Relaxed point defects in MgB2C2 (Pmmn)

Each is one defect in a periodic cell, named by the atoms that it adds and removes. Nearby atoms may have rearranged, and its site needn't be the most stable one. Unless it was free, the lattice is the bulk crystal's, which may come from another functional.

C in place of one Mg atom (B32C33Mg15, charge -3, atomic moments summing to 0.5 μB), loosely relaxed in r2SCAN:
80
Lattice="0 0 9.4814 -5.4713 -7.653 4.7407 5.4713 -7.653 4.7407" pbc="T T T"
B 0.668 -1.873 1.964
C -0.69 -1.896 2.784
Mg -1.8 -3.839 3.535
C -0.679 -5.746 4.314
C -3.382 -5.517 4.35
C 2.076 -5.774 4.364
B -0.652 -1.918 4.366
B 0.66 -5.756 5.1
B 3.466 -5.684 5.147
B -2.021 -5.628 5.158
C 0.687 -1.918 5.162
Mg 1.772 -7.671 5.918
Mg 1.757 -3.809 5.952
B -2.046 -9.651 6.703
B 3.416 -9.523 6.719
C 0.719 -5.749 6.683
C 3.447 -5.665 6.731
C -2.023 -5.634 6.734
B 0.623 -1.852 6.736
B 0.633 -9.561 6.755
C -3.413 -9.721 7.485
C -0.708 -9.536 7.545
C 2.037 -9.549 7.506
B -0.639 -5.778 7.463
B 2.063 -5.76 7.517
B -3.42 -5.678 7.496
C -0.697 -1.793 7.522
Mg -1.978 -7.647 8.077
Mg 3.787 -7.615 8.281
Mg -1.734 -11.421 8.35
Mg -1.101 -3.765 8.53
C -0.673 -5.869 9.047
C -0.657 -13.293 9.061
B -3.441 -9.613 9.064
B -0.656 -9.486 9.124
B 2.015 -9.54 9.087
C -3.405 -5.828 9.086
C 2.076 -5.841 9.102
B -0.624 -1.746 9.167
B 0.657 -5.867 9.848
C 0.56 -2.688 9.808
B 0.701 -13.256 9.868
C -2.064 -9.532 9.872
C 0.684 -9.507 9.917
C 3.412 -9.543 9.868
B -2.018 -5.814 9.869
B 3.461 -5.773 9.881
C 0.699 -1.216 9.915
Mg 1.836 -7.696 10.68
Mg -3.632 -7.642 10.677
Mg 1.884 -11.375 10.776
Mg 1.878 -3.993 10.75
C 0.724 -13.184 11.431
C 0.717 -5.86 11.429
B -2.056 -9.517 11.471
B 0.62 -9.487 11.501
B 3.435 -9.493 11.469
C -2.03 -5.767 11.46
C 3.442 -5.746 11.473
B -0.597 -13.3 12.206
C 2.033 -9.439 12.23
B -0.63 -5.815 12.217
C -3.441 -9.52 12.251
C -0.715 -9.507 12.292
B 2.054 -5.813 12.264
B -3.412 -5.655 12.256
Mg -1.756 -11.448 13.046
Mg 3.809 -7.585 13.089
Mg -2.002 -7.652 13.301
C -0.67 -13.384 13.794
B 2.033 -9.498 13.813
B -3.489 -9.563 13.87
B -0.667 -9.581 13.869
B 0.663 -13.421 14.584
C -2.06 -9.718 14.619
C 3.385 -9.457 14.628
C 0.683 -9.566 14.657
Mg 1.789 -11.462 15.301
C 0.717 -13.349 16.16
B -0.616 -13.331 16.961

Mg in place of one C atom (B32C31Mg17, charge +2), loosely relaxed in r2SCAN:
80
Lattice="0 0 9.4814 -5.4713 -7.653 4.7407 5.4713 -7.653 4.7407" pbc="T T T"
B 0.681 -1.849 1.998
C -0.663 -1.746 2.816
Mg -1.775 -3.72 3.568
C -0.724 -5.661 4.28
C 2.034 -5.678 4.33
C -3.439 -5.721 4.363
B -0.635 -1.822 4.409
B -2.057 -5.709 5.122
B 0.622 -5.661 5.067
B 3.411 -5.714 5.117
C 0.73 -1.774 5.185
Mg -3.54 -7.683 5.741
Mg 1.693 -7.603 5.827
Mg 1.77 -3.779 5.922
C 0.681 -5.688 6.64
B -1.989 -9.564 6.731
B 3.466 -9.475 6.708
C -2.041 -5.758 6.728
C 3.392 -5.735 6.695
B 0.687 -9.567 6.772
B 0.672 -1.851 6.772
B -3.406 -5.83 7.445
B -0.64 -5.715 7.437
C 2.092 -9.556 7.516
C -3.385 -9.5 7.515
B 2.009 -5.724 7.471
C -0.655 -9.586 7.564
C -0.66 -1.892 7.557
Mg -1.76 -11.471 8.32
Mg -4.805 -7.662 8.326
Mg -1.665 -7.66 8.316
Mg 3.336 -7.669 8.28
Mg -1.747 -3.783 8.311
C -0.701 -13.397 9.044
C -0.711 -5.721 8.998
B -0.602 -9.611 9.142
B 2.061 -9.595 9.114
B -3.378 -9.536 9.111
C 2.028 -5.778 9.068
B -0.601 -1.874 9.134
B 0.629 -13.449 9.835
B 0.618 -5.748 9.824
C -2.013 -9.634 9.891
C 0.724 -9.61 9.94
C 3.446 -9.575 9.89
B 3.385 -5.795 9.883
B -1.966 -5.643 9.884
C 0.736 -1.921 9.917
Mg 1.751 -11.524 10.714
Mg 1.696 -7.682 10.749
Mg 1.752 -3.819 10.666
Mg -3.494 -7.635 10.84
C -2.105 -5.707 11.436
C 0.671 -5.722 11.396
C 0.683 -13.531 11.453
B -1.996 -9.614 11.472
B 0.679 -9.613 11.52
B 3.469 -9.555 11.468
C 3.403 -5.736 11.451
B -0.699 -13.474 12.175
B -0.672 -5.677 12.176
B 2.017 -5.715 12.239
C -3.385 -9.578 12.25
C -0.655 -9.643 12.309
C 2.087 -9.55 12.259
B -3.445 -5.695 12.273
Mg -1.745 -11.513 13.013
Mg -1.503 -7.689 13.061
Mg 3.735 -7.668 13.056
C -0.723 -13.513 13.756
B -3.391 -9.608 13.825
B 2.078 -9.517 13.839
B -0.596 -9.63 13.89
C -2.01 -9.606 14.629
C 3.458 -9.456 14.619
B 0.429 -13.473 14.719
C 0.734 -9.556 14.676
Mg 1.802 -11.486 15.324
C 0.714 -13.39 16.175
B -0.67 -13.388 16.95

Mg in place of one C atom (B32C31Mg17, charge +4), loosely relaxed in r2SCAN:
80
Lattice="0 0 9.4814 -5.4713 -7.653 4.7407 5.4713 -7.653 4.7407" pbc="T T T"
B 0.669 -1.824 1.995
C -0.673 -1.729 2.815
Mg -1.682 -3.685 3.601
C -3.434 -5.725 4.343
C -0.709 -5.655 4.284
C 2.037 -5.658 4.337
B -0.644 -1.78 4.412
B -2.049 -5.696 5.098
B 3.414 -5.723 5.125
B 0.632 -5.644 5.071
C 0.717 -1.713 5.186
Mg -3.545 -7.72 5.686
Mg 1.657 -7.621 5.825
Mg 1.755 -3.739 5.907
B -2.003 -9.545 6.724
B 3.457 -9.504 6.711
C -2.052 -5.712 6.705
C 0.678 -5.674 6.652
C 3.4 -5.74 6.706
B 0.664 -9.562 6.773
B 0.662 -1.84 6.772
B -3.412 -5.858 7.357
B -0.636 -5.704 7.424
C 2.074 -9.551 7.514
C -3.397 -9.414 7.508
B 2.014 -5.714 7.483
C -0.67 -9.569 7.562
C -0.665 -1.9 7.555
Mg -1.732 -11.464 8.327
Mg -4.817 -7.652 8.303
Mg -1.684 -7.683 8.287
Mg 3.315 -7.684 8.281
Mg -1.731 -3.75 8.275
C -0.708 -13.404 9.038
C -0.695 -5.719 9.01
B -0.611 -9.588 9.145
B 2.049 -9.584 9.108
B -3.388 -9.467 9.108
C 2.037 -5.76 9.07
B -0.606 -1.924 9.135
B 0.626 -13.45 9.808
B 0.65 -5.729 9.839
C -2.021 -9.593 9.891
C 0.712 -9.604 9.937
C 3.434 -9.56 9.889
B 3.382 -5.799 9.89
C 0.726 -1.928 9.915
B -1.827 -5.739 9.961
Mg 1.764 -11.494 10.663
Mg 1.766 -3.794 10.68
Mg 1.703 -7.696 10.763
Mg -3.501 -7.666 10.872
C 0.689 -13.547 11.42
C 0.685 -5.711 11.401
B -2.003 -9.617 11.472
B 0.665 -9.634 11.516
B 3.46 -9.563 11.465
C -2.081 -5.71 11.451
C 3.405 -5.743 11.455
B -0.696 -13.48 12.173
C -3.399 -9.601 12.248
B -0.64 -5.665 12.189
B 2.029 -5.705 12.246
C -0.665 -9.669 12.308
C 2.077 -9.604 12.254
B -3.437 -5.705 12.271
Mg -1.785 -11.512 13.024
Mg -1.414 -7.703 13.076
Mg 3.769 -7.69 13.054
C -0.73 -13.532 13.757
B -3.405 -9.627 13.821
B 2.065 -9.597 13.833
B -0.609 -9.666 13.891
C -2.025 -9.625 14.626
C 3.453 -9.586 14.624
B 0.369 -13.474 14.75
C 0.718 -9.581 14.674
Mg 1.786 -11.424 15.452
C 0.711 -13.37 16.171
B -0.677 -13.386 16.951

Mg in place of one C atom (B32C31Mg17, charge -2), loosely relaxed in r2SCAN:
80
Lattice="0 0 9.4814 -5.4713 -7.653 4.7407 5.4713 -7.653 4.7407" pbc="T T T"
B 0.595 -1.941 2.021
C -0.736 -1.759 2.831
Mg -1.788 -3.734 3.529
C 2.12 -5.746 4.313
C -0.622 -5.612 4.274
C -3.343 -5.695 4.352
B -0.721 -1.823 4.426
B 0.721 -5.697 5.05
B 3.509 -5.715 5.109
B -1.957 -5.582 5.115
C 0.636 -1.892 5.203
Mg -3.643 -7.73 5.653
Mg 1.727 -7.657 5.879
Mg 1.766 -3.796 5.951
C 0.763 -5.709 6.636
B 3.372 -9.43 6.734
C 3.49 -5.734 6.691
C -1.948 -5.454 6.697
B -2.1 -9.663 6.754
B 0.587 -9.566 6.79
B 0.571 -1.955 6.789
B -3.276 -6.031 7.28
B -0.561 -5.586 7.424
C -3.482 -9.68 7.539
C 2.001 -9.531 7.532
B 2.109 -5.749 7.457
C -0.753 -9.58 7.58
C -0.752 -1.831 7.578
Mg -1.718 -7.567 8.236
Mg -1.764 -11.517 8.308
Mg -4.663 -7.671 8.314
Mg 3.406 -7.638 8.316
Mg -1.778 -3.743 8.304
C -0.62 -13.362 9.034
C -0.637 -5.659 9.001
B -3.477 -9.635 9.13
B 1.968 -9.548 9.128
C 2.114 -5.81 9.056
B -0.712 -9.606 9.169
B -0.706 -1.806 9.155
B 0.729 -13.351 9.814
B 0.711 -5.776 9.796
C -2.1 -9.687 9.915
C 3.358 -9.476 9.905
B 3.505 -5.782 9.86
B -1.878 -5.423 9.907
C 0.639 -1.951 9.934
C 0.632 -9.589 9.956
Mg 1.699 -7.72 10.73
Mg 1.758 -3.839 10.686
Mg 1.812 -11.484 10.768
Mg -3.619 -7.72 10.918
C 0.772 -13.481 11.4
C 0.758 -5.752 11.382
C 3.503 -5.755 11.433
C -1.987 -5.596 11.438
B -2.099 -9.643 11.508
B 0.582 -9.61 11.534
B 3.371 -9.487 11.494
B -0.585 -13.483 12.168
B 2.118 -5.769 12.206
B -0.564 -5.613 12.171
C -3.491 -9.698 12.27
C -0.745 -9.62 12.332
C 1.994 -9.559 12.278
B -3.338 -5.728 12.257
Mg -1.729 -11.57 13.017
Mg -1.519 -7.567 12.996
Mg 3.721 -7.566 13.041
C -0.613 -13.51 13.76
B -3.497 -9.695 13.838
B -0.706 -9.645 13.914
B 1.985 -9.511 13.858
C 3.366 -9.353 14.638
B 0.645 -13.646 14.674
C -2.108 -9.733 14.65
C 0.643 -9.565 14.691
Mg 1.777 -11.516 15.325
C 0.788 -13.387 16.169
B -0.566 -13.36 16.935

Mg in place of one C atom (B32C31Mg17, charge +3, atomic moments summing to 0.4 μB), loosely relaxed in r2SCAN:
80
Lattice="0 0 9.4814 -5.4713 -7.653 4.7407 5.4713 -7.653 4.7407" pbc="T T T"
B 0.667 -1.835 1.996
C -0.676 -1.738 2.816
Mg -1.732 -3.704 3.586
C -0.708 -5.655 4.283
C 2.042 -5.671 4.333
C -3.429 -5.718 4.355
B -0.647 -1.8 4.411
B -2.046 -5.7 5.111
B 0.635 -5.651 5.071
B 3.418 -5.726 5.122
C 0.717 -1.74 5.186
Mg -3.545 -7.703 5.708
Mg 1.676 -7.615 5.83
Mg 1.762 -3.756 5.915
C 0.687 -5.68 6.648
B -2.004 -9.557 6.727
B 3.454 -9.489 6.71
C -2.04 -5.732 6.718
C 3.406 -5.741 6.701
B 0.666 -9.566 6.772
B 0.662 -1.845 6.772
B -3.403 -5.837 7.396
B -0.632 -5.708 7.433
C -3.398 -9.452 7.511
C 2.074 -9.55 7.513
B 2.02 -5.717 7.475
C -0.672 -9.582 7.563
C -0.668 -1.897 7.557
Mg -1.746 -11.475 8.325
Mg -4.81 -7.658 8.314
Mg -1.668 -7.67 8.3
Mg 3.327 -7.675 8.279
Mg -1.739 -3.772 8.295
C -0.699 -13.404 9.042
C -0.695 -5.722 9.004
B -0.613 -9.604 9.144
B 2.047 -9.585 9.109
B -3.389 -9.498 9.109
C 2.041 -5.766 9.068
B -0.611 -1.9 9.134
B 0.634 -13.448 9.82
B 0.642 -5.736 9.832
C -2.025 -9.62 9.89
C 0.712 -9.603 9.938
C 3.432 -9.566 9.89
B 3.391 -5.798 9.887
B -1.89 -5.702 9.924
C 0.724 -1.924 9.915
Mg 1.756 -11.502 10.684
Mg 1.758 -3.802 10.674
Mg 1.701 -7.69 10.756
Mg -3.495 -7.652 10.861
C 0.694 -13.539 11.435
C -2.087 -5.709 11.445
C 0.684 -5.715 11.399
B -2.006 -9.618 11.471
B 0.664 -9.62 11.518
B 3.459 -9.559 11.467
C 3.412 -5.744 11.454
B -0.688 -13.476 12.175
C -3.398 -9.591 12.249
B -0.65 -5.668 12.183
B 2.03 -5.709 12.241
C -0.668 -9.657 12.309
C 2.075 -9.575 12.254
B -3.434 -5.697 12.273
Mg -1.769 -11.518 13.019
Mg -1.449 -7.691 13.069
Mg 3.747 -7.678 13.056
C -0.72 -13.523 13.757
B -3.406 -9.619 13.822
B 2.064 -9.56 13.834
B -0.609 -9.65 13.892
C -2.025 -9.622 14.626
C 3.447 -9.526 14.621
B 0.406 -13.468 14.734
C 0.72 -9.568 14.675
Mg 1.799 -11.452 15.388
C 0.719 -13.379 16.173
B -0.666 -13.39 16.952

Mg in place of one B atom (B31C32Mg17, charge -1), loosely relaxed in r2SCAN:
80
Lattice="0 0 9.4814 -5.4713 -7.653 4.7407 5.4713 -7.653 4.7407" pbc="T T T"
B 0.644 -1.935 2.031
C -0.687 -2.007 2.807
Mg -1.964 -3.855 3.75
C -3.393 -5.845 4.327
C -0.684 -5.848 4.298
C 2.074 -5.755 4.328
B -0.635 -1.949 4.386
B -2.024 -5.845 5.138
B 0.665 -5.809 5.074
B 3.457 -5.751 5.116
C 0.708 -1.948 5.177
Mg 1.744 -3.874 5.848
Mg 1.698 -7.735 5.985
Mg -3.756 -7.625 6.007
B 0.644 -9.706 6.714
B 3.448 -9.742 6.71
B -2.044 -9.608 6.712
C -2.021 -5.884 6.71
C 0.72 -5.801 6.655
C 3.451 -5.759 6.701
B 0.645 -1.955 6.759
C 2.057 -9.766 7.47
C -0.693 -9.694 7.507
C -3.418 -9.556 7.51
B -0.617 -5.846 7.451
B 2.063 -5.753 7.487
B -3.395 -5.679 7.474
C -0.671 -2.066 7.552
Mg 3.94 -7.669 8.175
Mg -1.718 -3.934 8.199
Mg -1.717 -11.497 8.281
Mg -1.696 -7.723 8.258
C -0.658 -13.389 9.03
B 2.023 -9.457 9.023
C -0.663 -5.828 9.028
B -3.419 -9.602 9.087
B -0.595 -9.542 9.083
C -3.39 -5.7 9.062
C 2.079 -5.672 9.072
B -0.632 -2.045 9.13
C 0.706 -9.056 9.721
B 0.696 -13.313 9.819
B -2.01 -5.832 9.848
B 0.67 -5.822 9.822
C -2.034 -9.654 9.872
C 3.45 -9.44 9.852
B 3.474 -5.71 9.852
C 0.686 -1.952 9.936
Mg 2.254 -7.644 10.501
Mg -3.713 -7.698 10.641
Mg 1.676 -3.871 10.705
Mg 0.853 -10.721 11.252
C 0.733 -13.22 11.393
C -2.037 -5.913 11.433
C 0.713 -5.873 11.406
C 3.448 -5.74 11.439
B -2.07 -9.661 11.473
B 3.469 -9.471 11.473
Mg 0.249 -8.218 11.697
B -0.609 -13.302 12.182
B -0.654 -5.862 12.208
B -3.418 -5.833 12.221
B 2.064 -5.789 12.231
C -0.802 -9.873 12.338
C -3.452 -9.496 12.259
C 2.193 -9.067 12.295
Mg -1.912 -11.528 13.096
Mg -2.079 -7.714 13.143
Mg 3.77 -7.711 13.105
C -0.659 -13.365 13.76
B 2.086 -9.504 13.8
B -3.458 -9.558 13.855
B -0.677 -9.628 13.872
B 0.672 -13.378 14.557
C 3.443 -9.748 14.611
C 0.704 -9.603 14.621
C -2.075 -9.526 14.632
Mg 1.858 -11.505 15.335
C 0.717 -13.43 16.131
B -0.619 -13.417 16.926

B in place of one Mg atom (B33C32Mg15, charge +1), loosely relaxed in r2SCAN:
80
Lattice="0 0 9.4814 -5.4713 -7.653 4.7407 5.4713 -7.653 4.7407" pbc="T T T"
B 0.725 -1.812 2.168
C -0.634 -1.919 2.875
Mg -1.788 -3.82 3.495
C -0.723 -5.764 4.245
C 2.039 -5.769 4.29
C -3.428 -5.552 4.276
B -0.586 -1.971 4.462
B 0.619 -5.762 5.036
B 3.419 -5.784 5.071
B -2.066 -5.682 5.075
C 0.747 -1.924 5.254
B -4.741 -7.651 5.919
Mg 1.795 -7.65 5.936
Mg 1.709 -3.835 5.93
C 0.671 -5.718 6.614
C 3.408 -5.798 6.652
C -2.091 -5.621 6.656
B -1.992 -9.625 6.768
B 0.696 -9.558 6.814
B 3.487 -9.511 6.77
B 0.701 -1.805 6.828
B -3.418 -5.949 7.421
B -0.679 -5.65 7.403
B 2.018 -5.727 7.449
C -3.358 -9.712 7.573
C -0.653 -9.556 7.597
C 2.109 -9.512 7.56
C -0.636 -1.797 7.623
Mg -1.79 -7.647 8.174
Mg -1.669 -3.708 8.336
Mg -1.739 -11.46 8.359
Mg 3.668 -7.764 8.416
C -0.7 -13.411 8.965
C -3.433 -5.941 9
C -0.715 -5.657 8.976
C 2.033 -5.694 9.028
B 2.088 -9.566 9.149
B -3.382 -9.637 9.154
B -0.606 -9.553 9.184
B -0.623 -1.67 9.184
B 0.662 -13.48 9.679
B 3.411 -5.752 9.805
B -2.059 -5.733 9.797
B 0.62 -5.642 9.776
C -2.005 -9.593 9.942
C 3.474 -9.619 9.935
C 0.74 -9.586 9.973
C 0.753 -1.351 10.007
Mg 1.918 -11.493 10.627
Mg 1.581 -7.612 10.63
Mg -3.581 -7.646 10.675
Mg 1.903 -3.8 10.72
C 0.687 -13.957 11.317
C -2.078 -5.681 11.387
C 0.67 -5.68 11.357
C 3.4 -5.726 11.386
B -1.987 -9.56 11.527
B 3.486 -9.564 11.514
B 0.697 -9.633 11.554
B -0.691 -13.612 12.136
B -0.677 -5.724 12.138
B -3.458 -5.663 12.179
B 2.018 -5.733 12.186
C -0.645 -9.622 12.347
C 2.108 -9.616 12.3
C -3.369 -9.416 12.332
Mg 3.607 -7.586 12.928
Mg -1.728 -11.554 13.004
Mg -1.722 -7.697 13.172
C -0.704 -13.501 13.699
B -0.602 -9.678 13.921
B 2.09 -9.577 13.882
B -3.352 -9.38 13.91
B 0.629 -13.535 14.499
C -2.022 -9.706 14.669
C 0.739 -9.615 14.716
C 3.474 -9.466 14.674
Mg 1.689 -11.539 15.345
C 0.678 -13.404 16.072
B -0.661 -13.373 16.861
